Relaxed surfaces of ScAlB3 (R-3m)

Miller indices refer to the conventional cell with roughly a = 3.1 Å, c = 37.8 Å. A slab's termination, or an adsorbate's site, needn't be the most stable one. Unless it was free, the lattice is the bulk crystal's, which may come from another functional.

A (0001) slab (2 Al, 6 B and 2 Sc atoms), relaxed in r2SCAN:
10
Lattice="3.0878 0 0 -1.5439 2.6741 0 0 0 25.0983" pbc="T T F"
Al 0 0 7.413
B 1.544 0.891 8.999
B 0 1.783 8.999
Sc 0 0 10.781
B 1.544 0.891 12.549
B 0 1.783 12.549
Sc 0 0 14.318
B 1.544 0.891 16.099
B 0 1.783 16.099
Al 0 0 17.685

A (1 0 -1 10) slab (10 Al, 30 B and 10 Sc atoms), relaxed in r2SCAN:
50
Lattice="3.0878 0 0 0 15.2623 0 0 0 24.4753" pbc="T T F"
Al 1.544 0.235 7.683
B 0 1.803 7.693
Sc 0 4.417 7.724
B 1.544 6.282 7.677
Sc 1.544 8.89 7.815
B 0 10.773 7.789
B 1.544 2.431 8.185
B 0 6.855 8.196
Al 0 13.038 8.201
B 1.544 11.323 8.355
B 1.544 3.537 9.603
B 0 7.993 9.652
Al 0 1.773 9.911
B 1.544 12.374 9.855
Sc 1.544 6.025 10.006
Sc 0 10.431 10.159
B 0 4.076 10.31
B 1.544 8.498 10.379
Al 1.544 14.669 10.372
B 0 12.932 10.541
B 0 5.095 11.767
Al 1.544 3.321 11.92
B 1.544 9.538 11.874
B 0 13.977 11.996
Sc 0 7.596 12.144
Sc 1.544 11.996 12.331
B 1.544 5.615 12.48
Al 0 1.008 12.556
B 0 10.054 12.601
B 1.544 14.497 12.709
B 1.544 6.66 13.935
Al 0 4.923 14.103
B 0 11.094 14.096
B 1.544 0.254 14.165
Sc 1.544 9.161 14.316
Sc 0 13.567 14.469
Al 1.544 2.556 14.565
B 0 7.218 14.62
B 1.544 11.599 14.823
B 0 0.792 14.872
B 0 8.269 16.12
B 0 1.899 16.291
Al 1.544 6.554 16.274
B 1.544 12.737 16.279
B 1.544 8.818 16.687
Sc 0 10.701 16.66
B 1.544 2.527 16.782
Al 0 4.095 16.793
B 0 13.31 16.798
Sc 1.544 15.175 16.751

A (0 1 -1 11) slab (10 Al, 30 B and 10 Sc atoms), relaxed in r2SCAN:
50
Lattice="3.0878 0 0 1.5439 15.7995 0 0 0 24.2262" pbc="T T F"
B 1.544 0.864 7.618
Sc 3.088 2.758 7.723
B 3.088 5.41 7.677
Sc 1.544 7.288 7.832
Al 3.088 11.541 7.926
B 1.544 9.967 7.951
Al 3.088 14.369 8.007
B 3.088 0.285 8.151
B 1.544 4.805 8.167
B 3.088 9.325 8.424
B 1.544 3.59 9.58
B 1.544 14.952 9.636
B 3.088 8.056 9.715
Sc 1.544 1.112 10.001
Sc 3.088 5.548 10.007
Al 1.544 12.685 10.116
Al 1.544 9.819 10.174
B 3.088 3.054 10.287
B 1.544 7.531 10.424
B 3.088 14.446 10.355
B 3.088 13.335 11.739
B 3.088 1.96 11.756
B 1.544 6.385 11.789
Sc 1.544 3.889 12.079
Al 3.088 8.142 12.079
Al 3.088 11.043 12.148
Sc 1.544 15.297 12.147
B 1.544 12.801 12.437
B 1.544 1.427 12.471
B 3.088 5.85 12.487
B 1.544 11.655 13.802
B 1.544 0.332 13.939
B 3.088 4.74 13.872
Al 1.544 6.5 14.11
Al 1.544 9.367 14.052
Sc 3.088 2.274 14.225
Sc 3.088 13.637 14.22
B 3.088 11.13 14.511
B 1.544 4.233 14.59
B 1.544 15.596 14.646
B 3.088 9.861 15.802
B 1.544 3.101 16.076
B 1.544 14.381 16.06
Al 3.088 4.817 16.219
Al 3.088 7.645 16.3
B 1.544 9.218 16.275
Sc 1.544 11.898 16.394
Sc 1.544 0.628 16.503
B 3.088 13.776 16.549
B 3.088 2.523 16.608

A (1 2 -3 14) slab (22 Al, 66 B and 22 Sc atoms), relaxed in r2SCAN:
110
Lattice="8.1696 0 0 0 13.2563 0 0 0 25.3134" pbc="T T F"
Al 3.585 4.899 7.693
B 0.14 6.148 7.738
Sc 6.463 8.346 7.735
B 1.7 6.006 7.863
B 3.023 10.117 7.95
Sc 1.158 12.054 7.991
B 4.567 9.925 8.076
B 5.902 0.855 8.245
Al 4.16 2.208 8.281
B 7.508 0.608 8.422
B 5.241 6.128 8.5
Sc 3.468 7.853 8.612
B 6.962 5.961 8.676
B 8.158 9.964 8.715
Al 1.199 1.723 8.799
Al 0.607 4.312 8.766
Sc 6.383 11.667 8.842
B 1.704 9.792 8.908
B 2.928 0.416 9.036
B 4.661 0.243 9.265
B 2.344 5.765 9.473
Al 5.803 4.188 9.593
Sc 0.599 7.628 9.634
B 5.271 9.474 9.592
B 4.094 5.73 9.787
B 7.015 9.381 9.903
Sc 3.527 11.36 9.868
B 0.003 13.173 9.901
Al 6.501 1.559 10.223
B 1.754 13.132 10.222
B 7.595 5.455 10.394
Al 2.965 3.786 10.505
B 2.351 9.133 10.548
Sc 5.846 7.273 10.608
B 1.16 5.351 10.732
Sc 0.591 10.932 10.827
B 5.262 12.82 10.838
B 4.082 9.027 10.878
Al 3.51 1.176 11.093
B 7.005 12.74 11.169
B 4.667 5.131 11.352
Al 8.154 3.436 11.466
B 7.591 8.794 11.531
Sc 2.913 6.942 11.591
B 6.413 5.049 11.655
B 1.162 8.689 11.836
Sc 5.835 10.566 11.782
B 2.336 12.484 11.782
Al 0.593 0.804 12.029
B 4.092 12.393 12.1
B 1.748 4.769 12.282
Al 5.235 3.102 12.355
B 4.669 8.458 12.492
B 3.497 4.683 12.597
Sc 8.162 6.593 12.568
Sc 2.926 10.21 12.745
B 7.59 12.12 12.716
B 6.418 8.344 12.821
Al 5.853 0.445 12.958
B 1.17 12.033 13.032
B 6.996 4.41 13.213
Al 2.325 2.742 13.284
B 0.581 4.318 13.532
Sc 5.253 6.237 13.531
B 1.756 8.114 13.477
Sc 0.005 9.861 13.722
B 4.675 11.753 13.658
Al 2.934 0.11 13.847
B 3.496 8.008 13.783
B 6.42 11.672 13.961
B 4.082 4.063 14.145
Al 7.577 2.37 14.22
B 7.005 7.776 14.435
B 5.825 3.982 14.475
Sc 2.327 5.871 14.486
B 1.758 11.451 14.581
Sc 5.241 9.53 14.706
B 0.567 7.67 14.766
Al 8.122 13.017 14.808
B 3.492 11.348 14.919
Al 4.587 1.987 15.09
B 1.163 3.671 15.091
B 2.915 3.63 15.412
Sc 7.56 5.443 15.446
B 4.073 7.422 15.41
B 6.993 11.073 15.527
B 5.816 7.329 15.721
Sc 2.319 9.175 15.68
Al 5.285 12.614 15.721
B 0.574 11.037 15.84
B 6.426 3.304 16.048
B 8.16 3.13 16.278
B 1.214 7.011 16.406
Al 1.719 1.823 16.514
Sc 4.705 5.136 16.471
Al 2.311 12.491 16.548
B 2.929 6.839 16.598
B 4.125 10.841 16.638
Sc 7.62 8.949 16.702
B 5.846 10.674 16.813
B 3.58 2.938 16.891
Al 6.928 1.338 17.032
B 5.185 2.691 17.068
B 6.52 6.877 17.237
Sc 1.76 4.749 17.323
B 8.064 6.685 17.364
B 1.218 10.797 17.45
Sc 4.624 8.457 17.579
B 2.778 10.655 17.575
Al 7.503 11.903 17.621

A (11-23) slab (14 Al, 42 B and 14 Sc atoms), relaxed in r2SCAN with the first 24 atoms held:
70
Lattice="5.3483 0 0 -0.8914 12.4846 0 0 0 25.3536" pbc="T T F"
Sc 1.783 9.786 10.927
B 0 11.531 11.145
B 3.566 11.529 11.145
Sc 2.674 0.79 11.362
B 0.891 2.59 11.586
B 4.457 2.569 11.584
Al 2.674 4.105 11.775
Al 4.457 6.279 12.046
B 0.891 7.795 12.235
B 2.674 7.816 12.238
Sc 4.457 9.595 12.459
B 0.891 11.338 12.677
B 2.674 11.34 12.677
Sc 0 0.599 12.894
B 1.783 2.378 13.116
B 3.566 2.399 13.119
Al 0 3.914 13.307
Al 1.783 6.088 13.578
B 0 7.625 13.77
B 3.566 7.604 13.767
Sc 1.783 9.404 13.991
B 0 11.149 14.209
B 3.566 11.147 14.209
Sc 2.674 0.408 14.426
Al 1.841 6.936 7.474
Sc 1.791 10.095 7.738
B -0.052 8.041 7.767
B 3.644 8.127 7.757
Sc 2.665 1.215 8.148
B -0.082 11.871 8.165
B 3.655 11.866 8.164
Al 2.605 4.269 8.292
B 0.816 3.047 8.597
B 4.481 3.091 8.595
Al 4.384 6.575 9.134
B 0.912 8.172 9.223
B 2.673 8.21 9.215
Sc 4.468 9.907 9.341
B 0.913 11.711 9.561
B 2.655 11.715 9.558
Sc -0.009 1.012 9.781
B 1.778 2.741 10.036
B 3.549 2.763 10.047
Al 0.001 4.27 10.24
Al 1.782 6.468 10.548
B 0.002 8.035 10.743
B 3.573 7.991 10.743
B 0.884 2.202 14.611
B 4.455 2.159 14.611
Al 2.675 3.725 14.805
Al 4.456 5.924 15.114
B 0.908 7.431 15.307
B 2.679 7.452 15.318
Sc 4.466 9.181 15.573
B 0.911 10.964 15.795
B 2.652 10.967 15.793
Sc -0.011 0.287 16.013
B 1.784 1.983 16.139
B 3.545 2.022 16.13
Al 0.073 3.618 16.219
B -0.024 7.102 16.759
B 3.641 7.147 16.757
Al 1.852 5.925 17.061
Sc 1.792 8.978 17.205
B -0.089 10.812 17.19
B 3.648 10.808 17.189
Sc 2.666 0.098 17.616
B 0.813 2.067 17.597
B 4.509 2.152 17.587
Al 2.616 3.258 17.879

A (2 1 -3 10) slab (22 Al, 66 B and 22 Sc atoms), relaxed in r2SCAN:
110
Lattice="8.1696 0 0 1.1671 12.8387 0 0 0 25.0542" pbc="T T F"
Sc 6.445 0.293 7.617
Al 5.225 6.129 7.631
Sc 2.328 9.421 7.597
B 7.028 7.381 7.683
B 4.181 11.35 7.704
B 8.329 2.484 7.795
Al 3.619 3.692 7.767
B 5.726 11.528 7.846
B 1.719 2.585 7.918
B 8.663 7.576 7.887
Al 2.366 6.432 8.279
Sc 3.468 0.716 8.526
B 5.261 2.38 8.544
Sc 7.541 9.777 8.455
B 1.15 11.452 8.474
B 4.08 7.783 8.556
B 6.982 2.545 8.747
B 2.861 11.607 8.682
B 5.813 7.956 8.776
Al 0.677 4.252 8.934
B 1.134 8.186 9.416
B 6.429 11.867 9.392
B 2.359 2.71 9.535
Sc 4.674 10.008 9.548
Sc 0.598 0.864 9.571
Al 7.598 6.585 9.61
Al 5.853 4.293 9.697
B 2.899 8.254 9.738
B 8.175 11.936 9.706
B 4.112 2.772 9.837
B 6.407 8.443 10.395
B 3.513 12.137 10.373
B 7.615 2.931 10.48
Al 4.657 6.857 10.509
Sc 1.734 10.327 10.518
Sc 5.848 1.143 10.569
Al 2.969 4.64 10.717
B 8.147 8.567 10.707
B 5.243 12.217 10.711
B 1.18 3.06 10.819
Al 1.726 7.137 11.421
B 3.479 8.703 11.363
B 8.755 12.398 11.375
B 4.69 3.218 11.451
Sc 6.984 10.621 11.505
Sc 2.925 1.409 11.564
B 6.439 3.334 11.746
Al 8.196 4.899 11.708
B 5.232 8.823 11.679
B 2.325 12.482 11.691
B 8.73 8.983 12.32
B 1.772 3.487 12.419
Al 6.991 7.414 12.426
B 5.835 12.661 12.36
Sc 4.078 10.896 12.489
Sc 8.177 1.678 12.565
Al 5.264 5.159 12.628
B 2.313 9.086 12.635
B 3.525 3.59 12.734
B 7.587 12.752 12.694
Al 4.059 7.675 13.346
B 5.815 9.24 13.308
B 1.76 0.091 13.363
B 7.023 3.75 13.375
Sc 5.27 1.953 13.549
Sc 1.16 11.164 13.49
Al 2.359 5.436 13.633
B 7.565 9.355 13.603
B 3.499 0.175 13.679
B 0.606 3.87 13.691
B 2.905 9.514 14.235
B 7.011 0.356 14.343
B 4.107 4.006 14.347
Al 1.116 7.934 14.337
Sc 2.35 2.246 14.536
Al 7.597 5.716 14.546
Sc 6.407 11.431 14.485
B 4.64 9.643 14.574
B 0.572 0.437 14.682
B 5.847 4.13 14.66
B 8.142 9.802 15.217
B 4.08 0.638 15.348
B 1.185 4.319 15.316
Al 4.656 5.988 15.444
Al 6.401 8.28 15.358
Sc 7.58 2.566 15.506
B 1.726 9.863 15.519
Sc 3.487 11.71 15.483
B 2.951 4.388 15.638
B 5.826 0.706 15.663
Al 3.408 8.322 16.12
B 6.442 4.618 16.278
B 5.272 10.029 16.307
B 1.224 0.967 16.372
B 8.174 4.791 16.498
B 6.993 10.193 16.511
Sc 8.787 11.858 16.528
B 2.935 1.121 16.58
Sc 4.713 2.797 16.599
Al 1.719 6.141 16.775
B 2.366 9.988 17.137
B 6.529 1.046 17.208
B 3.592 4.997 17.167
B 8.073 1.224 17.35
Al 8.636 8.881 17.287
B 3.925 10.089 17.259
B 5.226 5.193 17.371
Al 7.03 6.445 17.424
Sc 5.81 12.281 17.437
Sc 1.756 3.152 17.457

A (2 1 -3 13) slab (22 Al, 66 B and 22 Sc atoms), relaxed in r2SCAN:
110
Lattice="8.1696 0 0 -1.7506 13.1402 0 0 0 25.208" pbc="T T F"
B 3.605 0.792 7.742
Al 6.981 2.057 7.701
Sc 0.045 11.799 7.68
B 5.16 0.911 7.887
Sc 2.961 8.096 7.857
B 4.778 10.027 7.865
B 6.325 10.213 7.987
B -0.447 6.122 8.113
B 1.147 6.292 8.232
Al 6.043 4.645 8.277
B 0.548 0.886 8.485
Al 2.997 5.132 8.628
B 1.75 10.163 8.627
Sc 5.21 12.262 8.58
B 2.273 0.988 8.694
Sc -0.01 8.493 8.695
Al 4.043 2.631 8.759
B 3.461 10.333 8.829
B 4.718 6.468 8.863
B 6.434 6.686 9.04
B 5.823 1.145 9.484
B -1.148 10.632 9.516
Al 1.163 2.787 9.587
Sc 2.336 12.46 9.615
B 1.786 6.917 9.743
B 7.573 1.24 9.789
Sc 5.285 8.766 9.765
B 0.597 10.711 9.829
Al 0.158 5.277 10.027
B 3.537 6.985 10.052
B 2.91 1.473 10.409
B 4.1 10.945 10.483
Al 6.45 3.136 10.559
Sc -0.588 12.811 10.578
B 4.646 1.603 10.735
B 7.039 7.237 10.674
Sc 2.346 9.138 10.719
B 5.833 11.039 10.817
Al 5.274 5.64 10.908
B 0.601 7.356 10.999
B -0.01 1.781 11.37
Al 3.51 3.493 11.53
B 1.168 11.254 11.474
B 4.101 7.538 11.645
Sc 4.66 13.116 11.576
B 1.732 1.909 11.664
Sc -0.583 9.48 11.679
Al 2.343 5.979 11.83
B 2.911 11.358 11.783
B 5.855 7.666 11.948
B 5.238 2.107 12.315
Al 0.584 3.808 12.439
B 6.422 11.567 12.442
Sc 3.489 0.309 12.555
B 6.995 2.243 12.625
B 1.174 7.865 12.583
Sc 4.68 9.799 12.653
Al -0.584 6.3 12.769
B -0.003 11.681 12.766
B 2.932 8.001 12.893
B 2.315 2.442 13.26
Al 5.826 4.129 13.378
B 3.508 11.89 13.425
Sc 0.583 0.628 13.529
B 6.438 8.199 13.544
B 4.069 2.57 13.563
Sc 1.759 10.133 13.632
Al 4.66 6.615 13.678
B 5.251 11.994 13.734
B 0.01 8.327 13.838
B 7.569 2.752 14.209
Al 2.895 4.468 14.3
B 0.586 12.209 14.391
Sc 5.824 0.971 14.489
B 1.131 2.871 14.534
B 3.524 8.505 14.473
Al 1.72 6.973 14.649
Sc -1.163 10.438 14.63
B 2.319 12.303 14.725
B 5.26 8.636 14.799
B 4.632 3.124 15.156
Al -0.158 4.832 15.181
Sc 2.885 1.342 15.443
B 0.597 8.868 15.419
B 5.822 12.537 15.379
B 6.384 3.191 15.465
Al 7.007 7.321 15.621
Sc 4.083 10.788 15.593
B 2.347 8.963 15.724
B -0.603 12.617 15.692
B 1.736 3.422 16.168
B 3.452 3.64 16.345
Al 4.127 7.478 16.449
B 2.958 12.916 16.379
Sc 0.01 1.616 16.513
B 5.897 9.12 16.514
Al 5.173 4.976 16.58
Sc 1.209 10.987 16.628
B 4.669 13.086 16.581
B -0.548 9.223 16.723
Al 2.126 5.463 16.931
B 7.022 3.816 16.976
B 0.447 3.986 17.095
B 0.094 13.035 17.221
B 3.391 0.081 17.343
B 3.009 9.197 17.321
Sc 5.208 2.013 17.351
Al 1.188 8.051 17.507
B 4.564 9.316 17.466
Sc 6.374 11.449 17.528

A (11-29) slab (16 Al, 48 B and 16 Sc atoms), relaxed in r2SCAN:
80
Lattice="5.3483 0 0 -0.8914 13.2263 0 0 0 26.2543" pbc="T T F"
Sc 1.784 6.527 7.405
Al 5.294 0.291 7.907
Al 4.509 3.111 7.863
B 0.948 12.42 7.96
B 2.54 12.36 7.974
B -0.084 8.112 8.055
B 3.655 8.108 8.056
B 2.66 4.317 8.381
B 0.927 4.361 8.394
Sc 1.766 9.977 8.388
Sc 4.464 5.952 8.847
B -0.038 11.722 9.204
B 3.567 11.701 9.183
Al 1.758 2.491 9.31
B 0.911 7.729 9.414
B 2.659 7.727 9.411
B 0.009 3.893 9.865
B 3.565 3.878 9.863
Al 1.75 13.171 9.859
Sc 4.458 9.432 9.954
Sc 1.79 5.562 10.362
B 0.887 11.12 10.615
B 2.659 11.141 10.618
Al 4.442 1.938 10.732
B -0.005 7.22 10.908
B 3.578 7.221 10.909
Al 4.446 12.576 11.166
B 0.894 3.357 11.305
B 2.673 3.387 11.313
Sc 1.789 8.91 11.436
Sc 4.458 5.072 11.857
B 0.002 10.612 12.067
B 3.565 10.596 12.061
Al 1.762 1.405 12.187
B 0.896 6.724 12.386
B 2.673 6.726 12.386
Al 1.788 12.049 12.633
B 3.561 2.829 12.733
B -0.004 2.858 12.741
Sc 4.461 8.382 12.922
Sc 1.778 4.554 13.332
B 0.895 10.078 13.513
B 2.679 10.107 13.521
Al 4.452 0.887 13.621
B -0.004 6.212 13.868
B 3.567 6.21 13.868
Al 4.478 11.531 14.067
B 0.889 2.324 14.188
B 2.675 2.34 14.193
Sc 1.782 7.864 14.397
Sc 4.451 4.025 14.818
B 3.567 9.549 14.941
B -0.002 9.578 14.95
Al 1.793 0.36 15.088
B 0.897 5.716 15.346
B 2.662 5.715 15.345
Al 1.798 10.998 15.522
B 0.004 1.816 15.639
B 3.581 1.795 15.636
Sc 4.45 7.374 15.892
Sc 1.782 3.504 16.3
B 0.882 9.043 16.389
B 2.675 9.058 16.391
Al 3.598 12.991 16.395
B -0.02 5.207 16.84
B 3.58 5.209 16.843
Al 4.482 10.444 16.944
B 0.929 1.214 17.051
B 2.673 1.235 17.072
Sc 1.775 6.984 17.407
Sc 4.474 2.959 17.866
B -0.036 8.575 17.86
B 3.58 8.619 17.874
B 0.975 4.824 18.2
B 2.585 4.828 18.198
B 5.292 0.516 18.294
B 3.7 0.576 18.28
Al 0.946 12.645 18.347
Al 1.73 9.825 18.391
Sc 4.456 6.409 18.849
